Relaxed structures from a DFT study of these cases:
- cleavage on the (110) plane of Al (Fm-3m)
- the (110) surface of Al (Fm-3m); cut between atomic planes 1.41 Å apart

They can include metastable forms, forms that only their symmetry keeps from distorting, and reference structures, such as a clean host or a free molecule. Many lattices were held, and may come from another functional. Learned potentials proposed many of the starting structures, and made any amorphous part.

A slab (11 Al atoms), relaxed in r2SCAN with the first 3 atoms held:
11
Lattice="2.82 0 0 0 3.9881 0 0 0 26.6" pbc="T T F"
Al 1.41 1.994 11.89
Al 0 0 13.3
Al 1.41 1.994 14.71
Al 1.41 1.994 6.352
Al 0 0 7.65
Al 1.41 1.994 9.104
Al 0 0 10.472
Al 0 0 16.128
Al 1.41 1.994 17.496
Al 0 0 18.95
Al 1.41 1.994 20.248
